Relaxed structures: Cmcm CaPtO3(010) on Pbam Ca2SnO4(010)

3 cells of CaPtO3(010) on 4 of Ca2SnO4(010), with [100] along [001]; the film is strained by +4.2% and +4.0% in the plane and −4.0% along its normal. The learned potential PET-MAD placed the film on the substrate, for up to three pairs of terminations. DFT then relaxed up to 6 Å on each side of the interface, with the rest of the substrate held and the rest of the film rigid, and the same atoms of each slab alone.

The interface (62 Ca, 154 O, 30 Pt and 16 Sn atoms), relaxed in r2SCAN+rVV10:
262
Lattice="3.2679 0 0 0 22.9918 0 0 0 56" pbc="T T F"
O 1.631 3.879 6.832
O 1.631 9.627 6.832
O 1.631 15.375 6.832
O 1.631 21.123 6.832
Ca 3.266 5.237 7.069
Ca 3.266 10.985 7.069
Ca 3.266 16.733 7.069
Ca 3.266 22.481 7.069
O 0 1.515 8.138
O 0 7.263 8.138
O 0 13.011 8.138
O 0 18.759 8.138
Sn 1.634 2.851 8.568
Sn 1.634 8.599 8.568
Sn 1.634 14.347 8.568
Sn 1.634 20.095 8.568
O 3.267 4.139 9.148
O 3.267 9.887 9.148
O 3.267 15.635 9.148
O 3.267 21.383 9.148
Ca 0.001 0.41 10.389
O 1.634 2.075 10.45
Ca 0.001 6.158 10.389
O 1.634 7.823 10.45
Ca 0.001 11.906 10.389
O 1.634 13.571 10.45
Ca 0.001 17.654 10.389
O 1.634 19.319 10.45
O 1.633 4.96 11.566
O 1.633 10.708 11.566
O 1.633 16.456 11.566
O 1.633 22.203 11.566
Ca 0 3.277 11.663
Ca 0 9.024 11.663
Ca 0 14.773 11.663
Ca 0 20.52 11.663
O 0 1.305 12.946
O 0 7.053 12.946
O 0 12.801 12.946
O 0 18.549 12.946
Sn 1.634 0 13.421
Sn 1.634 5.748 13.421
Sn 1.634 11.496 13.421
Sn 1.634 17.244 13.421
O 0 4.443 13.897
O 0 10.191 13.897
O 0 15.939 13.897
O 0 21.687 13.897
Ca 0 2.471 15.18
Ca 0 8.219 15.18
Ca 0 13.967 15.18
Ca 0 19.715 15.18
O 1.634 0.786 15.292
O 1.634 6.534 15.292
O 1.634 12.282 15.292
O 1.634 18.03 15.292
O 1.634 3.66 16.391
O 1.634 9.408 16.391
O 1.634 15.156 16.391
O 1.634 20.904 16.391
Ca 0 5.345 16.503
Ca 0 11.093 16.503
Ca 0 16.841 16.503
Ca 0 22.589 16.503
O 0 1.569 17.786
O 0 7.317 17.786
O 0 13.065 17.786
O 0 18.813 17.786
Sn 1.634 2.874 18.262
Sn 1.634 8.622 18.262
Sn 1.634 14.37 18.262
Sn 1.634 20.118 18.262
O 0 4.179 18.737
O 0 9.927 18.737
O 0 15.675 18.737
O 0 21.423 18.737
Ca 3.266 17.697 19.949
Ca 0 0.386 19.992
Ca 0 6.121 20.058
O 1.635 7.829 20.124
Ca 0.001 11.891 20.08
O 1.635 13.526 20.083
O 1.634 2.109 20.177
O 1.633 19.39 20.151
O 1.632 16.577 21.028
Ca 3.268 14.844 21.083
O 1.634 22.243 21.224
Ca 0.002 9.031 21.314
O 1.634 4.95 21.356
O 1.637 10.672 21.41
Ca 3.267 20.457 21.45
Ca 0 3.25 21.53
O 0 7.14 22.549
O 0.004 12.846 22.467
O 3.265 18.48 22.795
O 0 1.295 22.938
O 3.264 15.864 22.992
Sn 1.631 17.172 23.009
Sn 1.634 5.945 23.139
Sn 1.634 22.887 23.122
Sn 1.638 11.729 23.161
O 0 21.58 23.494
O 0 4.697 23.803
O 0.004 10.563 24.021
Ca 0.008 14.573 24.598
O 1.639 12.958 24.821
O 1.634 6.957 24.945
O 1.63 16.543 25.048
O 1.634 0.16 25.143
Ca 0 8.54 25.232
Ca 0 1.624 25.465
Ca 0.001 21.392 25.828
Ca 0.001 5.462 26.037
Ca 0.004 12.216 26.231
Ca 3.263 16.936 26.535
O 0.001 19.107 26.859
O 0.001 3.222 27.046
O 0.002 14.694 26.985
O 0.001 7.468 27.225
O 0.001 0.205 27.288
O 0.001 10.286 27.293
O 1.635 20.987 27.474
O 1.635 5.303 27.583
O 1.638 12.702 27.752
Pt 1.635 19.108 28.109
Pt 1.636 14.662 28.234
Pt 1.635 3.434 28.306
Pt 1.635 7.155 28.402
Pt 1.635 22.758 28.413
Pt 1.635 10.782 28.474
O 1.635 16.827 28.603
O 1.635 1.6 29.167
O 1.635 8.964 29.233
O 0.001 19.153 29.386
O 0.001 3.73 29.535
O 0.002 14.565 29.497
O 0.001 6.802 29.623
O 0.002 11.237 29.648
O 0.001 22.291 29.605
Ca 0.003 16.843 30.416
Ca 0.001 1.506 30.726
Ca 1.636 5.278 30.7
Ca 1.636 12.915 30.711
Ca 1.636 20.688 30.707
Ca 0.001 9.05 30.785
O 1.635 3.066 31.805
O 1.634 7.507 31.804
O 1.635 10.73 31.805
O 1.634 15.171 31.804
O 1.635 18.394 31.805
O 1.634 22.835 31.804
O 0.002 5.288 32.312
O 0.002 12.952 32.312
O 0.002 20.616 32.312
Pt 0.002 3.371 33.043
Pt 0 7.204 33.044
Pt 0.002 11.035 33.043
Pt 0 14.868 33.044
Pt 0.002 18.699 33.043
Pt 0 22.532 33.044
O 0.001 1.456 33.778
O 0.001 9.12 33.778
O 0.001 16.784 33.778
O 1.635 3.675 34.283
O 1.635 6.9 34.284
O 1.635 11.338 34.283
O 1.635 14.564 34.284
O 1.635 19.002 34.283
O 1.635 22.228 34.284
Ca 1.635 1.456 35.401
Ca 0.002 5.287 35.416
Ca 1.635 9.12 35.401
Ca 0.002 12.95 35.416
Ca 1.635 16.783 35.401
Ca 0.002 20.614 35.416
O 0.001 3.066 36.533
O 0 7.507 36.532
O 0.001 10.73 36.533
O 0 15.171 36.532
O 0.001 18.394 36.533
O 0 22.835 36.532
O 1.636 5.288 37.04
O 1.636 12.952 37.04
O 1.636 20.616 37.04
Pt 1.636 3.371 37.771
Pt 1.634 7.204 37.773
Pt 1.636 11.035 37.771
Pt 1.634 14.868 37.773
Pt 1.636 18.699 37.771
Pt 1.634 22.532 37.773
O 1.635 1.456 38.506
O 1.635 9.12 38.506
O 1.635 16.784 38.506
O 0.001 3.675 39.011
O 0.001 6.9 39.012
O 0.001 11.338 39.011
O 0.001 14.564 39.012
O 0.001 19.002 39.011
O 0.001 22.228 39.012
Ca 0.001 1.456 40.13
Ca 1.635 5.287 40.145
Ca 0.001 9.12 40.13
Ca 1.635 12.95 40.145
Ca 0.001 16.783 40.13
Ca 1.635 20.614 40.145
O 1.635 3.066 41.262
O 1.634 7.507 41.261
O 1.635 10.73 41.262
O 1.634 15.171 41.261
O 1.635 18.394 41.262
O 1.634 22.835 41.261
O 0.002 5.288 41.769
O 0.002 12.952 41.769
O 0.002 20.616 41.769
Pt 0.002 3.371 42.5
Pt 0 7.204 42.501
Pt 0.002 11.035 42.5
Pt 0 14.868 42.501
Pt 0.002 18.699 42.5
Pt 0 22.532 42.501
O 0.001 1.456 43.235
O 0.001 9.12 43.235
O 0.001 16.784 43.235
O 1.635 3.675 43.74
O 1.635 6.9 43.741
O 1.635 11.338 43.74
O 1.635 14.564 43.741
O 1.635 19.002 43.74
O 1.635 22.228 43.741
Ca 1.634 1.455 44.867
Ca 0.002 5.286 44.851
Ca 1.634 9.119 44.867
Ca 0.002 12.95 44.851
Ca 1.634 16.783 44.867
Ca 0.002 20.614 44.851
O 0.004 3.122 45.993
O 0.003 7.451 45.99
O 0.004 10.786 45.993
O 0.003 15.115 45.99
O 0.004 18.45 45.993
O 0.003 22.779 45.99
O 1.636 5.287 46.49
O 1.636 12.951 46.49
O 1.636 20.615 46.49
Pt 1.639 3.44 47.229
Pt 1.638 7.135 47.228
Pt 1.639 11.104 47.229
Pt 1.638 14.799 47.228
Pt 1.639 18.768 47.229
Pt 1.638 22.463 47.228
O 1.633 1.455 47.822
O 1.633 9.119 47.822
O 1.633 16.782 47.822
O 0.005 3.618 48.479
O 0.004 6.956 48.477
O 0.005 11.282 48.479
O 0.004 14.62 48.477
O 0.005 18.946 48.479
O 0.004 22.284 48.477
Ca 3.267 1.455 49.155
Ca 3.267 9.119 49.155
Ca 3.267 16.782 49.155

The strained slab of Cmcm CaPtO3(010) alone (30 Ca, 90 O and 30 Pt atoms), relaxed in r2SCAN+rVV10:
150
Lattice="3.2679 0 0 0 22.9918 0 0 0 35.84" pbc="T T F"
Ca 0.001 5.278 6.557
Ca 0.001 12.942 6.557
Ca 0.001 20.606 6.557
O 0.001 3.116 7.229
O 0.001 7.441 7.229
O 0.001 10.78 7.229
O 0.001 15.105 7.229
O 0.001 18.444 7.229
O 0.001 22.769 7.229
O 1.635 5.278 7.887
O 1.635 12.942 7.887
O 1.635 20.606 7.887
Pt 1.635 3.3 8.477
Pt 1.635 7.256 8.477
Pt 1.635 10.964 8.477
Pt 1.635 14.921 8.477
Pt 1.635 18.628 8.477
Pt 1.635 22.584 8.477
O 1.636 1.446 9.208
O 1.636 9.11 9.208
O 1.636 16.774 9.208
O 0.001 3.619 9.717
O 0.001 6.937 9.716
O 0.001 11.283 9.717
O 0.001 14.601 9.716
O 0.001 18.947 9.717
O 0.001 22.265 9.716
Ca 0.001 1.446 10.839
Ca 1.635 5.278 10.83
Ca 0.001 9.11 10.839
Ca 1.635 12.942 10.83
Ca 0.001 16.774 10.839
Ca 1.635 20.606 10.83
O 1.635 3.058 11.952
O 1.633 7.498 11.951
O 1.635 10.722 11.952
O 1.633 15.162 11.951
O 1.635 18.386 11.952
O 1.633 22.826 11.951
O 0.002 5.279 12.46
O 0.002 12.943 12.46
O 0.002 20.607 12.46
Pt 0.001 3.362 13.19
Pt 3.267 7.195 13.192
Pt 0.001 11.026 13.19
Pt 3.267 14.859 13.192
Pt 0.001 18.69 13.19
Pt 3.267 22.523 13.192
O 0.001 1.448 13.925
O 0.001 9.112 13.925
O 0.001 16.776 13.925
O 1.635 3.666 14.431
O 1.634 6.892 14.431
O 1.635 11.33 14.431
O 1.634 14.556 14.431
O 1.635 18.994 14.431
O 1.634 22.22 14.431
Ca 1.634 1.447 15.549
Ca 1.634 9.111 15.549
Ca 1.634 16.775 15.549
Ca 0.001 5.278 15.564
Ca 0.001 12.942 15.564
Ca 0.001 20.606 15.564
O 0.001 3.058 16.681
O 3.267 7.498 16.68
O 0.001 10.722 16.681
O 3.267 15.162 16.68
O 0.001 18.386 16.681
O 3.267 22.826 16.68
O 1.636 5.279 17.188
O 1.636 12.943 17.188
O 1.636 20.607 17.188
Pt 1.635 3.362 17.919
Pt 1.633 7.195 17.92
Pt 1.635 11.026 17.919
Pt 1.633 14.859 17.92
Pt 1.635 18.69 17.919
Pt 1.633 22.523 17.92
O 1.635 1.448 18.654
O 1.635 9.112 18.654
O 1.635 16.776 18.654
O 0.001 3.666 19.159
O 0 6.892 19.16
O 0.001 11.33 19.159
O 0 14.556 19.16
O 0.001 18.994 19.159
O 0 22.22 19.16
Ca 0 1.447 20.277
Ca 1.635 5.278 20.292
Ca 0 9.111 20.277
Ca 1.635 12.942 20.292
Ca 0 16.775 20.277
Ca 1.635 20.606 20.292
O 1.635 3.058 21.409
O 1.633 7.498 21.408
O 1.635 10.722 21.409
O 1.633 15.162 21.408
O 1.635 18.386 21.409
O 1.633 22.826 21.408
O 0.002 5.279 21.916
O 0.002 12.943 21.916
O 0.002 20.607 21.916
Pt 0.001 3.362 22.647
Pt 3.267 7.195 22.649
Pt 0.001 11.026 22.647
Pt 3.267 14.859 22.649
Pt 0.001 18.69 22.647
Pt 3.267 22.523 22.649
O 0.001 1.448 23.382
O 0.001 9.112 23.382
O 0.001 16.776 23.382
O 1.635 3.666 23.888
O 1.634 6.892 23.888
O 1.635 11.33 23.888
O 1.634 14.556 23.888
O 1.635 18.994 23.888
O 1.634 22.22 23.888
Ca 1.634 1.446 25.015
Ca 0.002 5.278 24.998
Ca 1.634 9.11 25.015
Ca 0.002 12.942 24.998
Ca 1.634 16.774 25.015
Ca 0.002 20.605 24.998
O 0.003 3.113 26.14
O 0.002 7.443 26.138
O 0.003 10.777 26.14
O 0.002 15.107 26.138
O 0.003 18.441 26.14
O 0.002 22.771 26.138
O 1.635 5.279 26.638
O 1.635 12.943 26.638
O 1.635 20.606 26.638
Pt 1.638 3.432 27.377
Pt 1.637 7.127 27.376
Pt 1.638 11.096 27.377
Pt 1.637 14.79 27.376
Pt 1.638 18.76 27.377
Pt 1.637 22.454 27.376
O 1.633 1.446 27.97
O 1.633 9.11 27.97
O 1.633 16.774 27.97
O 0.005 3.61 28.626
O 0.003 6.947 28.625
O 0.005 11.273 28.626
O 0.003 14.611 28.625
O 0.005 18.937 28.626
O 0.003 22.275 28.625
Ca 3.266 1.446 29.302
Ca 3.266 9.11 29.302
Ca 3.266 16.774 29.302

The interface (62 Ca, 154 O, 30 Pt and 16 Sn atoms), relaxed in r2SCAN+rVV10:
262
Lattice="3.2679 0 0 0 22.9918 0 0 0 56" pbc="T T F"
O 1.631 3.879 6.859
O 1.631 9.627 6.859
O 1.631 15.375 6.859
O 1.631 21.123 6.859
Ca 3.266 5.237 7.096
Ca 3.266 10.985 7.096
Ca 3.266 16.733 7.096
Ca 3.266 22.481 7.096
O 0 1.515 8.165
O 0 7.263 8.165
O 0 13.011 8.165
O 0 18.759 8.165
Sn 1.634 2.851 8.595
Sn 1.634 8.599 8.595
Sn 1.634 14.347 8.595
Sn 1.634 20.095 8.595
O 3.267 4.139 9.175
O 3.267 9.887 9.175
O 3.267 15.635 9.175
O 3.267 21.383 9.175
Ca 0.001 0.41 10.416
Ca 0.001 6.158 10.416
Ca 0.001 11.906 10.416
Ca 0.001 17.654 10.416
O 1.634 2.075 10.477
O 1.634 7.823 10.477
O 1.634 13.571 10.477
O 1.634 19.319 10.477
O 1.633 4.96 11.594
O 1.633 10.708 11.594
O 1.633 16.456 11.594
O 1.633 22.203 11.594
Ca 0 3.277 11.69
Ca 0 9.024 11.69
Ca 0 14.773 11.69
Ca 0 20.52 11.69
O 0 1.305 12.973
O 0 7.053 12.973
O 0 12.801 12.973
O 0 18.549 12.973
Sn 1.634 0 13.449
Sn 1.634 5.748 13.449
Sn 1.634 11.496 13.449
Sn 1.634 17.244 13.449
O 0 4.443 13.924
O 0 10.191 13.924
O 0 15.939 13.924
O 0 21.687 13.924
Ca 0 2.471 15.207
Ca 0 8.219 15.207
Ca 0 13.967 15.207
Ca 0 19.715 15.207
O 1.634 0.786 15.319
O 1.634 6.534 15.319
O 1.634 12.282 15.319
O 1.634 18.03 15.319
O 1.634 3.66 16.418
O 1.634 9.408 16.418
O 1.634 15.156 16.418
O 1.634 20.904 16.418
Ca 0 5.345 16.53
Ca 0 11.093 16.53
Ca 0 16.841 16.53
Ca 0 22.589 16.53
O 0 1.569 17.814
O 0 7.317 17.814
O 0 13.065 17.814
O 0 18.813 17.814
Sn 1.634 2.874 18.289
Sn 1.634 8.622 18.289
Sn 1.634 14.37 18.289
Sn 1.634 20.118 18.289
O 0 4.179 18.764
O 0 9.927 18.764
O 0 15.675 18.764
O 0 21.423 18.764
Ca 3.267 17.706 19.939
Ca 3.267 0.358 20.073
Ca 0 6.164 20.14
Ca 0.001 11.876 20.086
O 1.635 13.533 20.1
O 1.634 2.079 20.174
O 1.634 7.829 20.154
O 1.633 19.403 20.201
O 1.633 16.604 21.019
Ca 0 14.814 21.068
O 1.636 10.692 21.346
Ca 3.267 3.259 21.439
Ca 0.001 9.075 21.398
O 1.633 22.141 21.372
O 1.633 4.908 21.553
Ca 3.267 20.432 21.593
O 3.267 7.086 22.43
O 0.003 12.825 22.48
O 3.267 1.252 22.607
O 3.266 18.473 22.946
O 3.265 15.835 22.956
Sn 1.632 17.119 22.994
Sn 1.634 0.09 23.137
Sn 1.633 6.116 23.229
Sn 1.637 11.647 23.159
O 3.264 21.631 23.846
O 0.002 10.43 23.853
O 3.266 5.019 24.275
Ca 0.003 14.435 24.486
O 1.638 12.957 24.75
O 1.632 7.328 24.9
O 1.631 16.433 24.979
O 1.631 0.58 25.063
Ca 3.266 8.699 25.59
Ca 1.629 21.351 25.581
Ca 1.631 5.357 26.057
Ca 3.265 1.541 26.171
Ca 3.265 17.038 26.342
Ca 1.626 12.714 26.792
O 3.264 3.722 27.234
O 3.264 22.259 27.209
O 3.264 6.766 27.259
O 3.262 11.111 27.304
O 3.264 14.527 27.286
O 3.264 19.16 27.276
O 1.63 8.958 27.599
O 1.631 1.483 27.788
O 1.631 16.806 27.936
Pt 1.63 3.382 28.492
Pt 1.63 7.146 28.454
Pt 1.629 10.721 28.518
Pt 1.63 18.797 28.516
Pt 1.63 22.551 28.462
Pt 1.63 14.876 28.564
O 1.63 5.268 29.242
O 1.629 12.853 29.199
O 1.63 20.677 29.222
O 3.264 3.048 29.712
O 3.264 7.496 29.686
O 3.263 10.481 29.74
O 3.264 18.447 29.74
O 3.264 22.864 29.693
O 3.264 15.163 29.774
Ca 3.264 5.269 30.827
Ca 3.263 12.874 30.815
Ca 3.264 20.629 30.835
Ca 1.631 1.443 30.854
Ca 1.63 9.002 30.897
Ca 1.63 16.817 30.868
O 1.628 3.645 31.971
O 1.63 6.868 31.972
O 1.628 11.309 31.971
O 1.63 14.532 31.972
O 1.628 18.973 31.971
O 1.63 22.196 31.972
O 3.265 1.425 32.479
O 3.265 9.089 32.479
O 3.265 16.753 32.479
Pt 3.262 3.341 33.212
Pt 3.264 7.172 33.21
Pt 3.262 11.005 33.212
Pt 3.264 14.836 33.21
Pt 3.262 18.669 33.212
Pt 3.264 22.5 33.21
O 3.264 5.258 33.945
O 3.264 12.922 33.945
O 3.264 20.586 33.945
O 1.629 3.038 34.451
O 1.63 7.476 34.45
O 1.629 10.702 34.451
O 1.63 15.14 34.45
O 1.629 18.366 34.451
O 1.63 22.804 34.45
Ca 3.264 1.424 35.584
Ca 1.629 5.257 35.569
Ca 3.264 9.088 35.584
Ca 1.629 12.921 35.569
Ca 3.264 16.752 35.584
Ca 1.629 20.585 35.569
O 3.262 3.645 36.7
O 3.264 6.868 36.701
O 3.262 11.309 36.7
O 3.264 14.532 36.701
O 3.262 18.973 36.7
O 3.264 22.196 36.701
O 1.631 1.425 37.208
O 1.631 9.089 37.208
O 1.631 16.753 37.208
Pt 1.628 3.341 37.94
Pt 1.63 7.172 37.939
Pt 1.628 11.005 37.94
Pt 1.63 14.836 37.939
Pt 1.628 18.669 37.94
Pt 1.63 22.5 37.939
O 1.63 5.258 38.674
O 1.63 12.922 38.674
O 1.63 20.586 38.674
O 3.263 3.038 39.18
O 3.264 7.476 39.179
O 3.263 10.702 39.18
O 3.264 15.14 39.179
O 3.263 18.366 39.18
O 3.264 22.804 39.179
Ca 1.63 1.424 40.312
Ca 3.263 5.257 40.297
Ca 1.63 9.088 40.312
Ca 3.263 12.921 40.297
Ca 1.63 16.752 40.312
Ca 3.263 20.585 40.297
O 1.628 3.645 41.428
O 1.63 6.868 41.429
O 1.628 11.309 41.428
O 1.63 14.532 41.429
O 1.628 18.973 41.428
O 1.63 22.196 41.429
O 3.265 1.425 41.936
O 3.265 9.089 41.936
O 3.265 16.753 41.936
Pt 3.262 3.341 42.669
Pt 3.264 7.172 42.667
Pt 3.262 11.005 42.669
Pt 3.264 14.836 42.667
Pt 3.262 18.669 42.669
Pt 3.264 22.5 42.667
O 3.264 5.258 43.402
O 3.264 12.922 43.402
O 3.264 20.586 43.402
O 1.629 3.038 43.908
O 1.63 7.476 43.907
O 1.629 10.702 43.908
O 1.63 15.14 43.907
O 1.629 18.366 43.908
O 1.63 22.804 43.907
Ca 1.629 5.257 44.963
Ca 1.629 12.921 44.963
Ca 1.629 20.585 44.963
Ca 3.267 1.423 45.105
Ca 3.267 9.086 45.105
Ca 3.267 16.75 45.105
O 3.264 3.748 46.182
O 3.263 6.767 46.183
O 3.264 11.412 46.182
O 3.263 14.431 46.183
O 3.264 19.075 46.182
O 3.263 22.095 46.183
O 1.633 1.427 46.737
O 1.633 9.091 46.737
O 1.633 16.754 46.737
Pt 1.631 3.467 47.399
Pt 1.629 7.05 47.398
Pt 1.631 11.131 47.399
Pt 1.629 14.713 47.398
Pt 1.631 18.795 47.399
Pt 1.629 22.377 47.398
O 1.623 5.258 48.193
O 1.623 12.922 48.193
O 1.623 20.586 48.193
O 3.265 2.987 48.63
O 3.264 7.532 48.628
O 3.265 10.651 48.63
O 3.264 15.196 48.628
O 3.265 18.315 48.63
O 3.264 22.86 48.628
Ca 1.635 1.428 49.141
Ca 1.635 9.092 49.141
Ca 1.635 16.756 49.141

The strained slab of Cmcm CaPtO3(010) alone (30 Ca, 90 O and 30 Pt atoms), relaxed in r2SCAN+rVV10:
150
Lattice="3.2679 0 0 0 22.9918 0 0 0 35.84" pbc="T T F"
Ca 1.629 5.268 6.755
Ca 1.629 12.932 6.755
Ca 1.629 20.595 6.755
O 3.262 3.704 7.249
O 3.262 6.832 7.249
O 3.262 11.368 7.249
O 3.263 14.496 7.249
O 3.262 19.032 7.249
O 3.262 22.159 7.249
O 1.624 1.435 7.662
O 1.624 9.099 7.662
O 1.623 16.763 7.661
Pt 1.628 3.214 8.476
Pt 1.628 7.321 8.477
Pt 1.628 10.878 8.476
Pt 1.628 14.985 8.477
Pt 1.628 18.541 8.476
Pt 1.628 22.649 8.477
O 1.629 5.267 9.13
O 1.629 12.931 9.13
O 1.629 20.595 9.13
O 3.262 2.932 9.694
O 3.262 7.603 9.694
O 3.262 10.596 9.694
O 3.262 15.267 9.694
O 3.262 18.26 9.694
O 3.262 22.931 9.694
Ca 3.263 5.267 10.739
Ca 3.263 12.931 10.739
Ca 3.263 20.595 10.739
Ca 1.629 1.435 10.893
Ca 1.629 9.1 10.893
Ca 1.629 16.763 10.893
O 1.627 3.655 11.951
O 1.628 6.879 11.952
O 1.627 11.319 11.951
O 1.628 14.543 11.952
O 1.627 18.983 11.951
O 1.628 22.206 11.952
O 3.263 1.436 12.459
O 3.263 9.1 12.459
O 3.263 16.764 12.459
Pt 3.261 3.352 13.192
Pt 3.263 7.183 13.19
Pt 3.261 11.016 13.192
Pt 3.263 14.847 13.19
Pt 3.261 18.68 13.192
Pt 3.263 22.511 13.19
O 3.262 5.269 13.925
O 3.262 12.932 13.925
O 3.262 20.596 13.925
O 1.628 3.049 14.431
O 1.628 7.487 14.43
O 1.628 10.713 14.431
O 1.628 15.151 14.43
O 1.628 18.377 14.431
O 1.628 22.815 14.43
Ca 1.628 5.268 15.549
Ca 1.628 12.932 15.549
Ca 1.628 20.596 15.549
Ca 3.262 1.435 15.563
Ca 3.262 9.099 15.563
Ca 3.262 16.763 15.563
O 3.261 3.655 16.68
O 3.262 6.879 16.68
O 3.261 11.319 16.68
O 3.262 14.543 16.68
O 3.261 18.983 16.68
O 3.262 22.206 16.68
O 1.629 1.436 17.188
O 1.629 9.1 17.188
O 1.629 16.764 17.188
Pt 1.627 3.352 17.92
Pt 1.629 7.183 17.918
Pt 1.627 11.016 17.92
Pt 1.629 14.847 17.918
Pt 1.627 18.68 17.92
Pt 1.629 22.511 17.918
O 1.628 5.269 18.654
O 1.628 12.932 18.654
O 1.628 20.596 18.654
O 3.261 3.049 19.16
O 3.262 7.487 19.159
O 3.261 10.713 19.16
O 3.262 15.151 19.159
O 3.261 18.377 19.16
O 3.262 22.815 19.159
Ca 1.628 1.435 20.292
Ca 3.262 5.268 20.277
Ca 1.628 9.099 20.292
Ca 3.262 12.932 20.277
Ca 1.628 16.763 20.292
Ca 3.262 20.596 20.277
O 1.627 3.655 21.408
O 1.628 6.879 21.409
O 1.627 11.319 21.408
O 1.628 14.543 21.409
O 1.627 18.983 21.408
O 1.628 22.206 21.409
O 3.263 1.436 21.916
O 3.263 9.1 21.916
O 3.263 16.764 21.916
Pt 3.261 3.352 22.648
Pt 3.263 7.183 22.647
Pt 3.261 11.016 22.648
Pt 3.263 14.847 22.647
Pt 3.261 18.68 22.648
Pt 3.263 22.511 22.647
O 3.262 5.269 23.382
O 3.262 12.932 23.382
O 3.262 20.596 23.382
O 1.628 3.049 23.888
O 1.628 7.487 23.887
O 1.628 10.713 23.888
O 1.628 15.151 23.887
O 1.628 18.377 23.888
O 1.628 22.815 23.887
Ca 1.628 5.268 24.943
Ca 1.628 12.932 24.943
Ca 1.628 20.596 24.943
Ca 3.265 1.433 25.084
Ca 3.265 9.097 25.084
Ca 3.265 16.761 25.084
O 3.262 3.758 26.162
O 3.261 6.777 26.162
O 3.262 11.422 26.162
O 3.261 14.441 26.162
O 3.262 19.086 26.162
O 3.261 22.105 26.162
O 1.632 1.437 26.717
O 1.632 9.101 26.717
O 1.632 16.765 26.717
Pt 1.629 3.478 27.378
Pt 1.628 7.06 27.378
Pt 1.629 11.142 27.378
Pt 1.628 14.724 27.378
Pt 1.629 18.805 27.378
Pt 1.628 22.388 27.378
O 1.621 5.269 28.172
O 1.621 12.933 28.172
O 1.621 20.597 28.172
O 3.263 2.998 28.61
O 3.262 7.543 28.608
O 3.263 10.661 28.61
O 3.262 15.207 28.608
O 3.263 18.325 28.61
O 3.262 22.871 28.608
Ca 1.633 1.439 29.12
Ca 1.633 9.103 29.12
Ca 1.633 16.767 29.12
